Relaxed structures: P63/mmc AgCoO2(10-10) on Pm-3m SrTiO3(110)

2 cells of AgCoO2(10-10) on 3 of SrTiO3(110), with [1-210] along [1-10]; the film is strained by −3.3% and −4.4% in the plane and +3.0% along its normal. The learned potential PET-MAD placed the film on the substrate, for up to three pairs of terminations. DFT then relaxed up to 6 Å on each side of the interface, with the rest of the substrate held and the rest of the film rigid, and the same atoms of each slab alone.

The interface (36 Ag, 36 Co, 135 O, 21 Sr and 21 Ti atoms), relaxed in r2SCAN+rVV10:
249
Lattice="0 5.5182 0 -11.7059 0 0 0 0 56" pbc="T T F"
O -9.752 4.438 6.916
O -5.85 4.438 6.916
O -1.948 4.438 6.916
O -11.704 2.602 7.822
O -7.802 2.602 7.822
O -3.9 2.602 7.822
Ti -9.754 3.034 7.945
Ti -5.852 3.034 7.945
Ti -1.95 3.034 7.945
Sr -11.704 0.075 7.998
Sr -7.802 0.075 7.998
Sr -3.901 0.075 7.998
O -9.754 1.203 9.235
O -5.852 1.203 9.235
O -1.95 1.203 9.235
O -9.755 3.964 9.495
O -5.854 3.964 9.495
O -1.952 3.964 9.495
Ti -9.753 0.065 10.722
Ti -5.851 0.065 10.722
Ti -1.949 0.065 10.722
O -7.804 5.502 10.73
O -3.902 5.502 10.73
O 0 5.502 10.73
Sr -11.705 2.793 10.769
Sr -7.803 2.793 10.769
Sr -3.901 2.793 10.769
O -9.755 1.38 12.115
O -5.853 1.38 12.115
O -1.951 1.38 12.115
O -9.755 4.139 12.115
O -5.853 4.139 12.115
O -1.951 4.139 12.115
Sr -7.804 0 13.495
Sr -3.902 0 13.495
Sr 0 0 13.495
Ti -9.755 2.759 13.495
O -7.804 2.759 13.495
Ti -5.853 2.759 13.495
O -3.902 2.759 13.495
Ti -1.951 2.759 13.495
O 0 2.759 13.495
O -9.755 1.38 14.874
O -5.853 1.38 14.874
O -1.951 1.38 14.874
O -9.755 4.139 14.874
O -5.853 4.139 14.874
O -1.951 4.139 14.874
Ti -9.755 0 16.254
O -7.804 0 16.254
Ti -5.853 0 16.254
O -3.902 0 16.254
Ti -1.951 0 16.254
O 0 0 16.254
Sr -7.804 2.759 16.254
Sr -3.902 2.759 16.254
Sr 0 2.759 16.254
O -9.755 1.38 17.634
O -5.853 1.38 17.634
O -1.951 1.38 17.634
O -9.755 4.139 17.634
O -5.853 4.139 17.634
O -1.951 4.139 17.634
Sr -7.804 0 19.013
Sr -3.902 0 19.013
Sr 0 0 19.013
Ti -9.755 2.759 19.013
O -7.804 2.759 19.013
Ti -5.853 2.759 19.013
O -3.902 2.759 19.013
Ti -1.951 2.759 19.013
O 0 2.759 19.013
O -5.852 4.252 20.211
O -9.753 1.362 20.434
O -1.953 1.363 20.435
O -9.76 4.09 20.407
O -1.946 4.091 20.407
O -5.853 1.444 20.492
Sr -7.888 2.745 21.697
Sr -3.819 2.746 21.697
O 0.001 5.49 21.686
Ti -9.781 0.034 21.797
Ti -1.925 0.034 21.797
Sr 0.001 2.735 21.77
O -7.836 5.444 21.789
O -3.868 5.443 21.791
Ti -5.853 5.506 21.757
O -5.854 3.75 22.673
O -9.934 4.018 23.166
O -1.769 4.016 23.165
O -5.851 0.989 23.339
O -9.831 1.174 23.305
O -1.871 1.173 23.307
Ti -5.854 2.848 24.231
O -7.841 2.633 24.284
O -3.862 2.636 24.283
Sr -7.866 5.493 24.536
Sr -3.837 5.494 24.535
Ti -9.763 2.89 24.571
Ti -1.943 2.89 24.57
Sr -11.705 5.445 24.638
O -11.703 2.444 24.744
O -5.851 4.313 25.19
O -9.799 4.1 25.926
O -1.896 4.105 25.922
O -7.897 0.054 26.984
O -3.792 0.053 26.984
O -7.892 2.694 27.015
O -3.792 2.693 27.01
Ag -5.845 0.04 27.144
Ag -5.842 2.744 27.061
Co -8.809 4.128 27.724
Co -2.877 4.128 27.72
Co -8.726 1.383 27.888
Co -2.959 1.383 27.884
Ag -11.694 2.747 28.545
Ag -11.695 5.513 28.591
O -9.705 2.764 28.664
O -1.978 2.764 28.658
O -9.711 5.502 28.657
O -1.973 5.502 28.652
O -7.884 4.132 29.423
O -3.799 4.132 29.421
O -7.886 1.368 29.514
Ag -5.841 1.384 29.519
O -3.796 1.369 29.511
Ag -5.841 4.131 29.517
Co -8.788 2.761 30.334
Co -2.893 2.761 30.33
Co -8.791 5.499 30.331
Co -2.891 5.499 30.327
Ag -11.693 1.369 31.172
O -9.687 1.371 31.214
O -1.994 1.371 31.211
Ag -11.693 4.124 31.162
O -9.688 4.129 31.211
O -1.993 4.13 31.207
Ag -5.84 2.748 32.021
O -7.856 2.753 31.997
O -3.825 2.752 31.993
O -7.856 5.507 31.995
Ag -5.84 5.506 32.018
O -3.824 5.507 31.991
Co -8.767 1.371 32.869
Co -2.914 1.371 32.866
Co -8.767 4.131 32.869
Co -2.914 4.13 32.866
Ag -11.696 2.738 33.731
O -9.689 2.745 33.743
O -1.996 2.756 33.742
Ag -11.696 5.497 33.731
O -9.689 5.504 33.743
O -1.996 5.515 33.742
O -7.848 1.378 34.54
Ag -5.842 1.354 34.543
O -3.835 1.367 34.536
O -7.848 4.137 34.54
Ag -5.842 4.113 34.543
O -3.835 4.126 34.536
Co -8.767 2.751 35.415
Co -2.914 2.75 35.411
Co -8.767 5.51 35.415
Co -2.914 5.51 35.411
Ag -11.696 1.358 36.277
O -9.689 1.365 36.288
O -1.996 1.376 36.287
Ag -11.696 4.117 36.277
O -9.689 4.124 36.288
O -1.996 4.135 36.287
Ag -5.842 2.733 37.089
O -3.835 2.747 37.082
O -7.848 2.757 37.086
O -7.848 5.516 37.086
Ag -5.842 5.492 37.089
O -3.835 5.506 37.082
Co -8.767 1.371 37.961
Co -2.914 1.371 37.957
Co -8.767 4.131 37.961
Co -2.914 4.13 37.957
Ag -11.696 2.738 38.823
O -9.689 2.745 38.834
O -1.996 2.756 38.833
Ag -11.696 5.497 38.823
O -9.689 5.504 38.834
O -1.996 5.515 38.833
O -7.848 1.378 39.631
Ag -5.842 1.354 39.635
O -3.835 1.367 39.627
O -7.848 4.137 39.631
Ag -5.842 4.113 39.635
O -3.835 4.126 39.627
Co -8.767 2.751 40.506
Co -2.914 2.75 40.503
Co -8.767 5.51 40.506
Co -2.914 5.51 40.503
Ag -11.696 1.358 41.368
O -9.689 1.365 41.38
O -1.996 1.376 41.379
Ag -11.696 4.117 41.368
O -9.689 4.124 41.38
O -1.996 4.135 41.379
Ag -5.842 2.733 42.18
O -3.835 2.747 42.173
O -7.848 2.757 42.177
O -7.848 5.516 42.177
Ag -5.842 5.492 42.18
O -3.835 5.506 42.173
Co -2.914 1.371 43.049
Co -2.914 4.13 43.049
Co -8.767 1.371 43.052
Co -8.767 4.131 43.052
Ag -11.694 2.746 43.946
O -9.686 2.751 43.921
O -1.996 2.75 43.92
Ag -11.694 5.505 43.946
O -9.686 5.51 43.921
O -1.996 5.509 43.92
O -7.845 1.371 44.709
Ag -5.842 1.364 44.746
O -3.838 1.371 44.704
O -7.845 4.131 44.709
Ag -5.842 4.123 44.746
O -3.838 4.13 44.704
Co -8.752 2.751 45.578
Co -2.932 2.75 45.574
Co -8.752 5.51 45.578
Co -2.932 5.509 45.574
O -9.672 1.371 46.434
O -2.014 1.371 46.432
O -9.672 4.131 46.434
O -2.014 4.13 46.432
Ag -11.697 1.368 46.527
Ag -11.697 4.127 46.527
O -7.849 2.749 47.261
Ag -5.844 2.744 47.328
O -3.84 2.751 47.256
O -7.849 5.508 47.261
Ag -5.844 5.503 47.328
O -3.84 5.51 47.256
Co -8.851 1.369 48.097
Co -2.836 1.371 48.092
Co -8.851 4.128 48.097
Co -2.836 4.13 48.092
O -9.644 2.748 48.979
O -2.038 2.749 48.971
O -9.644 5.507 48.979
O -2.038 5.508 48.971
Ag -11.694 2.75 49.103
Ag -11.694 5.509 49.103

The strained slab of P63/mmc AgCoO2(10-10) alone (36 Ag, 36 Co and 72 O atoms), relaxed in r2SCAN+rVV10:
144
Lattice="0 5.5182 0 -11.7059 0 0 0 0 35.84" pbc="T T F"
Ag -5.838 2.744 6.747
Ag -5.838 5.503 6.747
O -7.885 2.744 6.928
O -3.79 2.744 6.924
O -7.885 5.503 6.928
O -3.79 5.503 6.924
Co -8.684 1.365 7.802
Co -2.992 1.364 7.799
Co -8.685 4.124 7.802
Co -2.992 4.123 7.799
Ag -11.691 2.742 8.565
O -9.683 2.744 8.62
O -1.994 2.744 8.616
Ag -11.691 5.501 8.565
O -9.683 5.503 8.62
O -1.994 5.503 8.616
Ag -5.838 1.363 9.304
Ag -5.838 4.122 9.304
O -7.864 1.365 9.449
O -3.811 1.364 9.445
O -7.864 4.124 9.449
O -3.812 4.124 9.445
Co -8.778 2.744 10.303
Co -2.898 2.744 10.3
Co -8.778 5.503 10.303
Co -2.898 5.503 10.3
Ag -11.691 1.361 11.138
Ag -11.691 4.12 11.138
O -9.683 1.365 11.172
O -1.993 1.365 11.169
O -9.683 4.124 11.172
O -1.992 4.124 11.169
Ag -5.838 2.74 11.921
Ag -5.838 5.5 11.921
O -7.851 2.745 11.959
O -3.824 2.744 11.955
O -7.851 5.504 11.959
O -3.824 5.504 11.955
Co -8.764 1.366 12.831
Co -2.912 1.365 12.827
Co -8.764 4.125 12.831
Co -2.912 4.125 12.827
Ag -11.693 2.732 13.693
O -9.686 2.739 13.704
O -1.993 2.75 13.703
Ag -11.693 5.491 13.693
O -9.686 5.498 13.704
O -1.993 5.51 13.703
Ag -5.839 1.348 14.505
O -7.845 1.372 14.502
O -3.832 1.362 14.498
O -7.845 4.131 14.502
Ag -5.839 4.107 14.505
O -3.832 4.121 14.498
Co -8.764 2.746 15.377
Co -2.912 2.745 15.373
Co -8.764 5.505 15.377
Co -2.912 5.504 15.373
Ag -11.693 1.353 16.239
O -9.686 1.36 16.25
O -1.993 1.371 16.249
Ag -11.693 4.112 16.239
O -9.686 4.119 16.25
O -1.993 4.13 16.249
O -3.832 2.741 17.043
O -7.845 2.752 17.047
O -7.845 5.511 17.047
O -3.832 5.5 17.043
Ag -5.839 2.728 17.05
Ag -5.839 5.487 17.05
Co -8.764 1.366 17.922
Co -2.912 1.365 17.919
Co -8.764 4.125 17.922
Co -2.912 4.125 17.919
Ag -11.693 2.732 18.784
O -9.686 2.739 18.796
O -1.993 2.75 18.795
Ag -11.693 5.491 18.784
O -9.686 5.498 18.796
O -1.993 5.51 18.795
Ag -5.839 1.348 19.596
O -7.845 1.372 19.593
O -3.832 1.362 19.589
O -7.845 4.131 19.593
Ag -5.839 4.107 19.596
O -3.832 4.121 19.589
Co -8.764 2.746 20.468
Co -2.912 2.745 20.465
Co -8.764 5.505 20.468
Co -2.912 5.504 20.465
Ag -11.693 1.353 21.33
O -9.686 1.36 21.341
O -1.993 1.371 21.341
Ag -11.693 4.112 21.33
O -9.686 4.119 21.341
O -1.993 4.13 21.341
Ag -5.839 2.728 22.142
O -3.832 2.741 22.135
O -7.845 2.752 22.139
O -7.845 5.511 22.139
Ag -5.839 5.487 22.142
O -3.832 5.5 22.135
Co -8.764 1.366 23.014
Co -2.912 1.365 23.01
Co -8.764 4.125 23.014
Co -2.912 4.125 23.01
Ag -11.692 2.74 23.907
O -9.683 2.745 23.883
O -1.993 2.745 23.882
Ag -11.692 5.499 23.907
O -9.683 5.504 23.883
O -1.993 5.504 23.882
O -7.842 1.366 24.67
Ag -5.839 1.358 24.708
O -3.836 1.365 24.665
O -7.842 4.125 24.67
Ag -5.839 4.117 24.708
O -3.836 4.125 24.665
Co -8.75 2.745 25.54
Co -2.929 2.744 25.535
Co -8.75 5.504 25.54
Co -2.929 5.504 25.535
O -9.669 1.366 26.395
O -2.011 1.365 26.394
O -9.669 4.125 26.395
O -2.011 4.125 26.394
Ag -11.694 1.362 26.488
Ag -11.694 4.121 26.488
O -7.846 2.744 27.223
O -3.837 2.745 27.218
O -7.846 5.503 27.223
O -3.837 5.504 27.218
Ag -5.841 2.738 27.29
Ag -5.841 5.497 27.29
Co -8.848 1.364 28.058
Co -2.833 1.365 28.053
Co -8.848 4.123 28.058
Co -2.833 4.124 28.053
O -9.641 2.743 28.941
O -2.035 2.744 28.933
O -9.641 5.502 28.941
O -2.035 5.503 28.933
Ag -11.691 2.744 29.064
Ag -11.691 5.503 29.064
